Relaxed point defects in Ho4CdS2 (Cmcm)

Each is one defect in a periodic cell, named by the atoms that it adds and removes. Nearby atoms may have rearranged, and its site needn't be the most stable one. Unless it was free, the lattice is the bulk crystal's, which may come from another functional.

One S vacancy (Cd10Ho40S19), relaxed in r2SCAN:
69
Lattice="-9.8103 -6.4184 0 0 -12.8368 0 0 -25.6736 13.4862" pbc="T T T"
Ho -7.869 -12.883 0.02
Ho -1.941 -6.464 0.02
S -5.872 -14.577 0.784
S -1.949 -14.577 0.779
S -7.861 -8.159 0.779
S -3.938 -8.159 0.784
Ho -3.92 -16.266 1.584
Ho -7.901 -16.225 1.576
Ho -5.891 -9.847 1.584
Ho -1.909 -9.806 1.576
Ho 0 -3.455 1.583
Cd -5.905 -17.832 3.336
Cd -3.905 -11.414 3.336
Ho 0 -7.309 3.315
Cd -7.846 -24.258 3.395
Ho -7.846 -20.168 3.369
Ho -3.929 -20.155 3.365
Cd -1.964 -17.839 3.395
Ho -5.881 -13.736 3.365
Ho -1.964 -13.75 3.369
Cd 0 -11.428 3.359
Ho -1.961 -22.673 5.146
Ho -7.849 -16.254 5.146
Ho -5.875 -22.678 5.155
Ho -3.935 -16.259 5.155
Ho 0 -16.254 5.16
S 0 -20.98 5.938
S -5.888 -27.4 5.961
S -7.845 -20.983 5.964
S -3.923 -20.981 5.961
S -1.966 -14.565 5.964
Ho -7.853 -25.669 6.734
Ho -3.925 -25.669 6.75
Ho 0 -25.665 6.743
Ho -5.886 -19.251 6.75
Ho -1.957 -19.251 6.734
S -7.849 -30.348 7.519
S -5.888 -23.938 7.524
S -1.962 -23.93 7.519
S -3.922 -17.52 7.524
S 0 -17.52 7.526
Ho -5.882 -28.658 8.331
Ho -1.963 -28.662 8.333
Ho -7.847 -22.244 8.333
Ho -3.928 -22.24 8.331
Ho 0 -22.233 8.324
Cd -5.895 -33.504 10.129
Ho -7.851 -31.17 10.119
Ho -3.919 -31.199 10.11
Ho 0 -31.202 10.115
Cd -7.85 -27.109 10.123
Cd -3.915 -27.086 10.129
Cd 0 -27.072 10.126
Ho -5.891 -24.78 10.11
Ho -1.959 -24.752 10.119
Cd -1.96 -20.691 10.123
Ho -7.858 -35.103 11.905
Ho -3.931 -35.1 11.914
Ho -5.88 -28.681 11.914
Ho -1.952 -28.685 11.905
Ho 0 -35.044 11.977
S -5.905 -36.809 12.715
S -1.973 -36.786 12.706
S -7.838 -30.367 12.706
S -3.905 -30.391 12.715
S 0 -30.398 12.71
Ho -3.918 -38.522 13.483
Ho 0 -38.49 13.485
Ho -5.892 -32.104 13.483
